Relaxed point defects in CdGeIn2N4 (I-42m)

Each is one defect in a periodic cell, named by the atoms that it adds and removes. Nearby atoms may have rearranged, and its site needn't be the most stable one. Unless it was free, the lattice is the bulk crystal's, which may come from another functional.

Cd in place of one N atom (Cd9Ge8In16N31, charge -1), loosely relaxed in r2SCAN:
64
Lattice="-9.9404 0 0 0 -9.9404 0 -4.9702 -4.9702 9.2704" pbc="T T T"
Ge -7.453 -2.502 0.007
Cd -9.937 -0.008 0.012
N -6.221 -8.505 0.853
N -8.524 -6.321 0.984
N -1.436 -8.553 1.075
N -3.556 -6.364 1.07
N -6.357 -3.562 1.081
N -1.407 -3.533 1.11
N -8.513 -1.405 1.103
N -3.547 -1.423 1.092
In -7.185 -9.964 2.06
In -9.99 -7.352 2.144
In -2.501 -9.949 2.329
In -4.976 -7.46 2.251
In -7.478 -4.954 2.262
In -2.489 -4.964 2.298
In -9.944 -2.452 2.347
In -4.93 -2.524 2.306
N -5.925 -5.908 3.396
N -6.025 -11.079 3.511
N -3.938 -8.862 3.508
N -11.036 -6.063 3.513
N -8.875 -3.911 3.517
N -3.816 -3.854 3.541
N -11.108 -11.07 3.588
Cd -8.499 -8.698 3.853
Cd -7.511 -12.392 4.618
Ge -4.998 -9.953 4.607
Cd -2.508 -7.474 4.612
Ge -9.948 -4.995 4.609
Ge -4.904 -4.898 4.604
Cd -12.444 -12.449 4.723
Ge -10.189 -10.022 4.863
Cd -6.959 -6.988 4.945
N -3.967 -11.034 5.737
N -8.864 -6.082 5.725
N -3.923 -6.057 5.713
N -11.024 -3.966 5.744
N -6.073 -3.896 5.682
N -8.967 -11.129 5.833
N -6.064 -8.88 5.753
N -11.269 -8.899 5.906
In -5.025 -12.447 6.942
In -7.521 -9.971 6.932
In -9.981 -7.518 6.922
In -9.999 -12.526 7.024
In -4.932 -7.465 7.009
In -12.451 -5.007 6.95
In -7.444 -4.933 6.977
In -12.606 -9.99 7.068
N -13.53 -13.516 8.139
N -11.378 -11.34 8.137
N -8.525 -13.538 8.177
N -6.41 -11.359 8.154
N -8.542 -8.533 8.159
N -11.369 -6.41 8.151
N -6.381 -6.377 8.158
N -13.569 -8.526 8.263
Ge -12.43 -12.428 9.205
Cd -9.958 -9.958 9.232
Cd -9.868 -5.078 9.175
Ge -7.48 -12.433 9.252
Cd -5.064 -9.927 9.26
Ge -7.457 -7.462 9.255
